Relaxed structures: P63/mmc BaNiO3(10-10) on C2/c Ta2O5(100)

1 cell of BaNiO3(10-10) on 1 of Ta2O5(100), with [0001] along [010]; the film is strained by +1.6% and −1.9% in the plane and +0.5% along its normal. The learned potential PET-MAD placed the film on the substrate, for up to three pairs of terminations. DFT then relaxed up to 6 Å on each side of the interface, with the rest of the substrate held and the rest of the film rigid, and the same atoms of each slab alone.

The strained slab of P63/mmc BaNiO3(10-10) alone (10 Ba, 10 Ni and 30 O atoms), relaxed in r2SCAN+rVV10:
50
Lattice="4.8378 0 0 0 5.5109 0 0 0 35.84" pbc="T T F"
Ba 3.369 1.43 6.688
O 3.348 4.185 6.703
O 0.928 2.932 7.413
O 0.928 5.437 7.414
Ni 2.131 4.184 8.103
Ni 4.564 4.184 8.104
O 3.347 2.943 8.832
O 3.347 5.426 8.832
O 0.928 4.184 9.553
Ba 0.96 1.428 9.797
Ba 3.38 4.184 11.379
O 3.401 1.428 11.598
O 0.981 0.196 12.309
O 0.983 2.658 12.306
Ni 2.192 1.428 13.035
Ni 4.611 1.428 13.035
O 3.4 0.198 13.763
O 3.402 2.659 13.762
O 0.982 1.429 14.471
Ba 0.982 4.183 14.665
Ba 3.401 1.428 16.295
O 3.401 4.183 16.488
O 0.981 2.952 17.199
O 0.983 5.413 17.195
Ni 2.192 4.183 17.925
Ni 4.611 4.184 17.924
O 3.4 2.953 18.652
O 3.402 5.414 18.652
O 0.982 4.184 19.361
Ba 0.982 1.428 19.555
Ba 3.401 4.183 21.184
O 3.401 1.428 21.378
O 0.981 0.196 22.088
O 0.983 2.658 22.085
Ni 2.192 1.428 22.814
Ni 4.611 1.428 22.814
O 3.4 0.198 23.542
O 3.402 2.659 23.541
O 0.982 1.429 24.251
Ba 0.982 4.183 24.444
Ba 3.396 1.428 26.052
O 3.406 4.185 26.303
O 0.987 2.935 27.029
O 0.986 5.431 27.028
Ni 2.203 4.185 27.76
Ni 4.607 4.185 27.759
O 3.406 2.921 28.441
O 3.404 5.445 28.442
Ba 0.981 1.431 29.178
O 0.985 4.184 29.165
